Relaxed surfaces of La3Si3Pt (Imm2)

Miller indices refer to the conventional cell with roughly a = 4.2 Å, b = 4.4 Å, c = 18.6 Å. A slab's termination, or an adsorbate's site, needn't be the most stable one. Unless it was free, the lattice is the bulk crystal's, which may come from another functional.

A (112) slab (12 La, 4 Pt and 12 Si atoms), relaxed in r2SCAN+rVV10 with the first 14 atoms held:
28
Lattice="5.9946 0 0 -0.2563 9.8271 0 0 0 25.4312" pbc="T T F"
Pt 3.51 4.026 10.665
La 0.513 4.669 10.87
Si 1.883 9.717 10.913
La 5.137 0.998 11.267
Si 2.139 2.162 11.638
La 3.51 7.087 11.642
Si 0.513 7.963 11.921
Pt 0.769 3.118 13.51
La 3.766 3.762 13.715
Si 5.137 8.81 13.758
La 2.396 0.09 14.112
Si 5.393 1.255 14.483
La 0.769 6.18 14.487
Si 3.766 7.056 14.766
Si 4.975 0.738 8.131
Pt 0.382 4.971 8.106
La 3.267 5.511 8.096
La 1.912 1.834 8.514
Si 4.859 3.016 8.688
La 0.283 8.037 8.792
Si 3.252 8.929 9.077
Pt 3.919 2.289 16.351
La 0.919 2.889 16.603
Si 2.456 7.905 16.72
La 5.366 9.059 16.88
Si 2.612 0.419 17.257
La 3.969 5.329 17.442
Si 0.941 6.215 17.498

A (001) slab (6 La, 2 Pt and 6 Si atoms), relaxed in r2SCAN+rVV10 with the first 6 atoms held:
14
Lattice="4.0536 0 0 0 4.4163 0 0 0 31.8269" pbc="T T F"
Si 0 2.208 12.489
Pt 2.027 2.208 13.969
La 0 0 14.644
La 2.027 2.208 17.182
Si 0 0 18.102
Si 2.027 0 19.467
La 0 0 7.912
Si 2.027 2.208 8.733
Si 0 2.208 10.099
La 2.027 0 11.255
La 0 2.208 20.625
Si 2.027 0 21.864
Pt 0 0 23.201
La 2.027 2.208 24.037

A (114) slab (15 La, 5 Pt and 15 Si atoms), relaxed in r2SCAN+rVV10 with the first 11 atoms held:
35
Lattice="5.9946 0 0 2.4848 11.1053 0 0 0 26.9933" pbc="T T F"
La 5.995 5.738 11.521
Si 1.627 3.118 11.62
La 2.997 7.877 12.886
Si 7.365 10.606 12.855
Si 5.995 8.653 13.38
La 1.883 0.482 13.481
Pt 6.251 3.562 13.675
La 3.254 4.132 14.038
Si 4.88 1.512 14.138
La 6.251 6.271 15.403
Si 4.624 9 15.373
La 5.966 0.068 7.932
Si 4.488 2.623 7.918
Si 2.943 0.864 8.365
La 1.418 3.621 8.544
Pt 5.902 6.726 8.884
Si 4.406 4.7 8.98
La 2.798 7.284 9.075
La 5.733 9.525 10.307
Si 1.592 1.09 10.356
Si 2.71 10.221 10.813
La 4.608 2.056 11.021
Pt 3.032 5.169 11.065
Si 3.233 7.042 15.916
La 7.591 9.975 15.936
Pt 3.526 2.051 16.355
Si 4.679 11.049 16.588
La 6.463 2.541 16.651
La 3.473 4.727 18.018
Si 1.858 7.323 18.019
Si 6.413 5.478 18.331
La 4.82 8.357 18.446
Pt 3.132 10.99 18.418
La 3.555 0.762 19.089
Si 7.582 9.366 19.2

A (116) slab (15 La, 5 Pt and 15 Si atoms), relaxed in r2SCAN+rVV10 with the first 13 atoms held:
35
Lattice="5.9946 0 0 -0.7688 12.9583 0 0 0 26.8311" pbc="T T F"
Si 1.627 2.328 12.127
Pt 2.997 4.429 12.071
La -0.256 8.816 12.135
La 0 4.917 12.538
Si 4.112 11.498 12.636
Si 2.741 9.48 12.771
La 1.114 12.339 13.44
Pt 0.256 2.365 14.229
Si 4.88 0.263 14.285
La 2.997 6.751 14.293
La 3.254 2.853 14.696
Si 1.371 9.434 14.793
Si 0 7.415 14.929
La 5.991 0.004 7.996
Si 4.488 2.518 8.403
Si 2.951 0.687 8.501
La 1.408 3.372 9.211
Si 4.379 4.356 9.865
La 2.441 10.952 10.04
Pt -0.132 6.405 10.145
La 2.776 6.851 10.449
Si 1.637 0.567 10.535
Si -0.558 11.575 10.63
La 4.622 1.407 11.347
La 4.342 10.262 15.521
Pt 3.515 0.161 16.317
Si 1.341 11.147 16.403
La 0.173 4.757 16.544
La 0.497 0.717 16.865
Si 3.107 5.449 17.015
Si 4.577 7.3 17.091
La 1.521 8.244 17.692
Pt -0.198 10.933 18.227
Si 4.304 9.121 18.598
La 2.806 11.701 18.935

A (100) slab (18 La, 6 Pt and 18 Si atoms), relaxed in r2SCAN+rVV10:
42
Lattice="4.4163 0 0 0 18.7248 0 0 0 25.7739" pbc="T T F"
La 0 0.088 7.629
Si 2.208 2.2 7.737
La 0 6.734 7.727
Si 2.208 4.601 7.764
Si 0 10.465 7.957
La 2.208 12.82 8.033
Pt 0 15.534 8.115
La 0 3.351 9.713
Pt 2.208 6.141 9.7
Si 2.208 0.852 9.752
La 2.208 9.345 9.813
La 2.208 16.24 9.839
Si 0 11.626 9.984
Si 0 13.991 9.971
Si 2.208 4.663 11.74
Si 2.208 2.233 11.775
La 0 6.817 11.823
La 0 18.652 11.788
Si 0 10.253 11.982
La 2.208 12.789 12.012
Pt 0 15.446 11.955
Si 2.208 0.891 13.792
La 0 3.427 13.762
Pt 2.208 6.083 13.819
La 2.208 9.289 13.986
Si 0 11.595 13.999
Si 0 14.026 14.034
La 2.208 16.179 13.951
Si 2.208 2.263 15.79
Si 2.208 4.629 15.803
La 0 6.877 15.935
Si 0 10.215 16.022
La 0 18.708 15.961
La 2.208 12.714 16.061
Pt 0 15.504 16.074
La 0 3.458 17.741
Pt 2.208 6.172 17.659
Si 2.208 1.103 17.817
Si 0 11.562 18.037
Si 0 13.963 18.01
La 2.208 16.096 18.047
La 2.208 9.451 18.145

A (013) slab (12 La, 4 Pt and 12 Si atoms), relaxed in r2SCAN+rVV10 with the first 10 atoms held:
28
Lattice="4.0536 0 0 2.0268 11.469 0 0 0 29.7239" pbc="T T F"
Pt 4.054 10.291 12.838
La 2.027 2.303 13.08
Si 2.027 5.642 13.422
Si 4.054 4.528 14.21
La 4.054 7.668 14.694
La 2.027 11.015 15.03
Si 4.054 2.581 15.588
Pt 2.027 1.373 16.443
La 2.027 4.854 16.685
Si 2.027 8.193 17.027
La 2.027 5.928 7.97
Si 2.027 8.905 8.675
Pt 4.054 7.626 9.084
La 4.054 11.08 9.564
Si 2.027 3.034 9.804
Si 4.054 1.918 10.512
La 4.054 5.065 11.113
La 2.027 8.336 11.633
Si 4.054 0.005 11.966
Si 4.054 7.036 17.861
La 4.054 10.273 18.224
La 4.054 2.097 18.606
Si 4.054 5.175 19.533
Pt 2.027 3.899 19.881
La 2.027 7.554 20.234
Si 2.027 10.915 20.498
Si 4.054 9.857 21.396
La 2.027 1.42 21.794

A (110) slab (24 La, 8 Pt and 24 Si atoms), relaxed in r2SCAN+rVV10:
56
Lattice="5.9946 0 0 0 18.7248 0 0 0 27.5853" pbc="T T F"
Si 1.552 11.772 8.049
Si 1.452 14.083 8.021
La 4.49 12.92 8.096
La 0.024 18.677 9.136
La 0.013 6.77 9.286
La 3.036 9.446 9.297
Si 5.991 10.393 9.277
Si 3.054 0.778 9.413
Pt 0.097 15.584 9.405
La 3.091 16.208 9.404
Pt 3.135 6.289 9.476
Si 1.552 2.166 10.604
Si 1.657 4.567 10.612
La 4.599 3.324 10.747
Si 4.664 11.629 10.922
Si 4.657 14.023 10.916
La 1.641 12.796 11.025
Pt 0.303 6.103 12.103
Si 0.265 0.861 12.246
La 3.274 6.825 12.222
La 0.275 9.333 12.278
Si 3.236 10.228 12.296
La 3.239 18.613 12.316
Pt 3.216 15.413 12.399
La 0.239 16.145 12.389
Si 4.843 2.224 13.65
Si 4.906 4.625 13.617
La 1.869 3.368 13.657
Si 1.921 11.586 13.935
La 4.895 12.731 13.929
Si 1.857 13.988 13.968
Pt 3.547 6.051 15.187
La 0.53 6.783 15.196
Si 3.527 0.866 15.289
La 3.525 9.25 15.269
Si 0.504 10.223 15.339
La 0.494 18.695 15.307
La 3.49 16.188 15.363
Pt 0.466 15.466 15.483
La 5.122 3.434 16.56
Si 2.099 2.267 16.663
Si 2.107 4.661 16.669
La 2.164 12.686 16.838
Si 5.211 11.529 16.981
Si 5.107 13.93 16.973
Pt 3.629 15.652 18.109
Pt 0.672 6.221 18.18
La 3.672 6.845 18.181
Si 3.709 10.141 18.173
La 3.728 0.084 18.288
Si 0.773 1.031 18.308
La 0.756 16.132 18.299
La 0.745 9.314 18.449
Si 5.211 2.41 19.537
La 2.274 3.557 19.489
Si 5.311 4.721 19.564

A (011) slab (12 La, 4 Pt and 12 Si atoms), relaxed in r2SCAN+rVV10 with the first 12 atoms held:
28
Lattice="4.0536 0 0 2.0268 9.6193 0 0 0 32.0583" pbc="T T F"
Si 2.027 0.644 12.912
Si 2.027 8.935 13.225
Si 2.027 6.613 13.773
Pt 4.054 5.173 14.113
La 4.054 2.046 14.85
La 4.054 8.31 15.642
La 2.027 5.023 16.417
Si 2.027 1.658 17.21
Si 4.054 0.329 17.524
Si 2.027 7.627 18.071
Pt 4.054 6.187 18.411
La 4.054 3.059 19.149
La 2.027 3.058 8.01
Si 4.054 9.233 8.72
Si 2.027 7.954 8.86
Si 2.027 5.683 9.519
Pt 4.054 4.198 9.619
La 4.054 1 10.595
La 4.054 7.294 11.377
La 2.027 3.972 12.121
La 4.054 9.331 19.941
La 2.027 5.963 20.694
Si 2.027 2.717 21.553
Si 4.054 1.324 21.791
Pt 4.054 7.221 22.525
Si 2.027 8.533 22.616
La 4.054 4.153 23.397
La 2.027 0.75 23.984

A (014) slab (21 La, 7 Pt and 21 Si atoms), relaxed in r2SCAN+rVV10 with the first 17 atoms held:
49
Lattice="4.0536 0 0 0 25.7426 0 0 0 27.0187" pbc="T T F"
Si 2.027 6.921 11.799
La 2.027 3.567 11.927
Pt 2.027 0.087 12.175
La 2.027 12.467 12.639
Si 0 5.928 12.735
La 0 9.105 12.774
Si 2.027 15.55 12.766
Si 0 21.308 13.405
La 0 17.954 13.533
Pt 0 14.473 13.781
La 0 1.111 14.245
Si 2.027 20.315 14.342
Si 0 4.194 14.372
La 2.027 23.492 14.38
Si 2.027 9.952 15.011
La 2.027 6.598 15.14
Pt 2.027 3.117 15.387
La 0 20.825 7.946
Si 0 23.865 8.259
Si 2.027 3.737 8.676
La 2.027 0.387 8.82
Pt 2.027 22.651 8.835
Si 0 2.799 9.543
La 0 5.92 9.561
La 2.027 9.52 9.623
Si 2.027 12.653 9.622
Si 0 18.256 10.191
Pt 0 11.528 10.298
La 0 14.929 10.357
Si 2.027 17.274 11.087
Si 0 1.082 11.166
La 2.027 20.447 11.202
La 0 23.7 11.266
La 2.027 15.498 15.835
La 0 12.223 15.879
Si 0 8.977 15.967
Si 2.027 18.637 16.215
Si 0 24.391 16.542
La 0 21.03 16.681
Pt 0 17.459 16.845
La 0 4.165 17.439
Si 2.027 23.396 17.522
La 2.027 0.678 17.644
Si 0 7.512 17.889
Pt 2.027 6.347 17.996
Si 2.027 13.186 18.055
La 2.027 9.894 18.29
Si 0 12.288 19.098
La 0 15.33 19.09

A (017) slab (15 La, 5 Pt and 15 Si atoms), relaxed in r2SCAN+rVV10 with the first 11 atoms held:
35
Lattice="4.0536 0 0 2.0268 18.0715 0 0 0 26.977" pbc="T T F"
La 4.054 7.806 11.727
Pt 2.027 10.045 12.293
Si 4.054 2.238 12.396
La 2.027 4.603 12.753
Si 4.054 14.589 13.315
La 2.027 17.111 13.414
Si 2.027 1.531 13.563
La 4.054 11.584 14.015
Pt 2.027 13.822 14.581
Si 4.054 6.015 14.684
La 2.027 8.38 15.041
Si 2.027 12.751 7.946
La 4.054 15.047 8.276
Si 4.054 7.213 8.764
La 2.027 9.584 8.849
Si 4.054 12.042 9.006
La 4.054 4.209 9.545
Pt 2.027 6.296 9.726
Si 2.027 16.489 10.103
La 2.027 0.728 10.498
Si 4.054 10.774 11.014
La 2.027 13.331 11.166
Si 4.054 15.798 11.267
Si 2.027 0.311 15.576
La 4.054 2.796 15.636
Si 2.027 5.274 15.868
La 4.054 15.403 16.321
Pt 2.027 17.62 16.728
Si 4.054 9.828 16.878
La 2.027 12.08 17.425
La 4.054 6.662 17.913
Si 2.027 4.241 18.079
Si 2.027 9.148 18.098
La 2.027 0.883 18.525
Pt 4.054 3.148 18.517

A (015) slab (12 La, 4 Pt and 12 Si atoms), relaxed in r2SCAN+rVV10 with the first 14 atoms held:
28
Lattice="4.0536 0 0 2.0268 14.476 0 0 0 25.3411" pbc="T T F"
Si 4.054 5.413 10.68
Si 2.027 11.206 10.676
La 4.054 2.335 10.896
La 2.027 7.887 11.176
La 4.054 13.485 11.403
Si 4.054 10.324 11.717
Pt 2.027 4.456 11.809
Si 4.054 0.099 13.533
Si 4.054 8.781 13.536
La 4.054 5.703 13.752
La 2.027 11.256 14.032
La 2.027 2.378 14.259
Si 4.054 13.692 14.573
Pt 2.027 7.824 14.665
Si 4.054 2.205 7.885
Si 2.027 7.785 7.926
La 2.027 13.583 8.227
La 2.027 4.52 8.336
La 4.054 10.022 8.559
Pt 2.027 1.148 8.712
Si 4.054 6.928 8.867
Si 4.054 3.553 16.285
La 4.054 9.074 16.592
Si 4.054 12.41 16.634
La 4.054 0.301 16.835
Pt 2.027 11.276 16.905
La 2.027 5.692 17.187
Si 2.027 2.7 17.39
